Relaxed structures from a DFT study of Re at the coincidence interface of Mo(110) with TiN(001)

They can include metastable forms and reference structures, such as a clean host or a free molecule. Learned potentials proposed many of the starting structures, and made any amorphous part.

A periodic cell (Mo69N40ReTi40), relaxed in r2SCAN with the first 32 atoms held:
150
Lattice="8.1857 0 0 1.819 10.29 0 0 0 22.2019" pbc="T T T"
N 4.09 0.006 18.455
N 6.087 2.063 18.514
N 3.911 8.24 18.514
N 8.182 0.006 18.633
Ti 6.169 0.065 18.627
Ti 4.034 2.012 18.583
Ti 6.021 4.099 18.626
Ti 3.978 6.204 18.626
Ti 5.964 8.291 18.583
Ti 3.829 10.238 18.627
N 2.019 2.012 18.674
Ti 8.172 2.114 18.725
N 4.009 4.093 18.707
N 8.087 4.115 18.713
Ti 1.993 4.153 18.685
N 1.911 6.188 18.713
N 5.989 6.21 18.707
Ti 8.005 6.15 18.685
Ti 1.826 8.189 18.725
N 7.979 8.291 18.674
Mo 4.085 3.926 20.912
Mo 5.914 6.377 20.912
Mo 2.296 1.406 21.02
Mo 7.702 8.897 21.02
Mo 7.676 1.219 21.227
Mo 5.025 1.287 21.184
Mo 6.89 3.856 21.203
Mo 3.109 6.447 21.203
Mo 4.973 9.016 21.184
Mo 2.322 9.084 21.227
Mo 1.296 3.853 21.275
Mo 8.702 6.45 21.275
Mo 4.09 0.004 1.072
Mo 3.177 2.6 1.119
Mo 5.881 2.577 1.105
Mo 5 5.146 1.101
Mo 4.118 7.72 1.104
Mo 6.821 7.694 1.118
Mo 1.369 0.043 1.165
Mo 0.458 2.55 1.178
Mo 2.304 5.141 1.156
Mo 7.696 5.154 1.157
Mo 9.541 7.745 1.178
Mo 8.629 10.252 1.164
Mo 2.287 1.28 3.364
Mo 4.995 1.287 3.366
Mo 7.717 1.287 3.381
Mo 1.361 3.853 3.375
Mo 4.099 3.856 3.365
Mo 6.809 3.858 3.367
Mo 3.188 6.428 3.366
Mo 5.902 6.433 3.365
Mo 8.639 6.433 3.372
Mo 2.282 9.002 3.38
Mo 5.003 9.001 3.364
Mo 7.711 9.009 3.362
Mo 1.367 0 5.601
Mo 0.462 2.564 5.582
Mo 3.189 2.572 5.613
Mo 5.906 2.564 5.594
Mo 2.278 5.142 5.586
Mo 4.999 5.139 5.607
Mo 7.722 5.137 5.587
Mo 4.096 7.713 5.585
Mo 6.811 7.704 5.601
Mo 9.536 7.718 5.583
Mo 5.913 10.285 5.587
Mo 8.628 10.281 5.605
Mo 7.726 1.243 7.833
Mo 2.292 1.28 7.802
Mo 1.344 3.812 7.817
Mo 4.098 3.877 7.84
Mo 6.893 3.864 7.784
Mo 3.108 6.415 7.782
Mo 5.907 6.405 7.835
Mo 8.658 6.458 7.808
Mo 4.965 8.949 7.847
Mo 2.272 9.019 7.809
Mo 7.716 8.995 7.812
Mo 5.039 1.316 7.876
Re 6.386 0.144 9.992
Mo 3.739 2.024 10.029
Mo 8.336 2.439 10
Mo 1.621 7.869 10.002
Mo 6.271 8.308 10.031
Mo 3.617 10.127 9.967
Mo 5.725 4.057 10.08
Mo 2.199 4.528 10.087
Mo 7.784 5.817 10.092
Mo 4.271 6.286 10.075
Ti 4.089 0.013 12.031
Ti 8.184 0.014 12.07
Ti 1.996 2.088 12.111
Ti 6.089 2.064 12.09
Ti 8.001 8.226 12.114
Ti 3.911 8.253 12.123
N 2.03 0.009 12.172
N 6.152 0.014 12.164
N 4.03 2.055 12.203
N 8.147 2.08 12.188
Ti 3.993 4.138 12.201
Ti 8.096 4.122 12.186
Ti 1.901 6.196 12.188
Ti 6.002 6.182 12.203
N 1.849 8.235 12.19
N 5.971 8.26 12.208
N 1.958 4.147 12.259
N 6.035 4.105 12.252
N 3.961 6.211 12.252
N 8.037 6.169 12.268
N 4.091 0.012 14.238
Ti 2.036 0.007 14.274
Ti 6.144 0.017 14.279
N 8.182 0.011 14.274
N 1.996 2.068 14.307
Ti 4.04 2.052 14.295
N 6.092 2.064 14.273
Ti 8.142 2.068 14.295
Ti 6.038 4.112 14.339
N 8.09 4.126 14.348
Ti 3.959 6.198 14.343
Ti 1.854 8.246 14.296
N 3.907 8.248 14.281
N 8.002 8.244 14.309
Ti 5.961 8.26 14.296
Ti 1.959 4.13 14.352
N 3.998 4.125 14.35
N 1.907 6.186 14.35
N 6 6.185 14.353
Ti 8.039 6.18 14.358
N 2.039 0.01 16.443
Ti 4.088 0.009 16.438
N 6.139 0.009 16.439
N 4.043 2.063 16.448
N 5.955 8.244 16.449
Ti 8.183 0.009 16.482
Ti 1.988 2.057 16.506
Ti 6.101 2.056 16.457
N 8.14 2.061 16.48
N 1.949 4.122 16.526
Ti 3.992 4.118 16.527
N 6.048 4.124 16.494
Ti 8.1 4.113 16.507
Ti 1.899 6.193 16.509
N 3.95 6.183 16.495
Ti 6.006 6.189 16.529
N 8.049 6.186 16.528
N 1.857 8.247 16.482
Ti 3.896 8.252 16.455
Ti 8.012 8.251 16.506
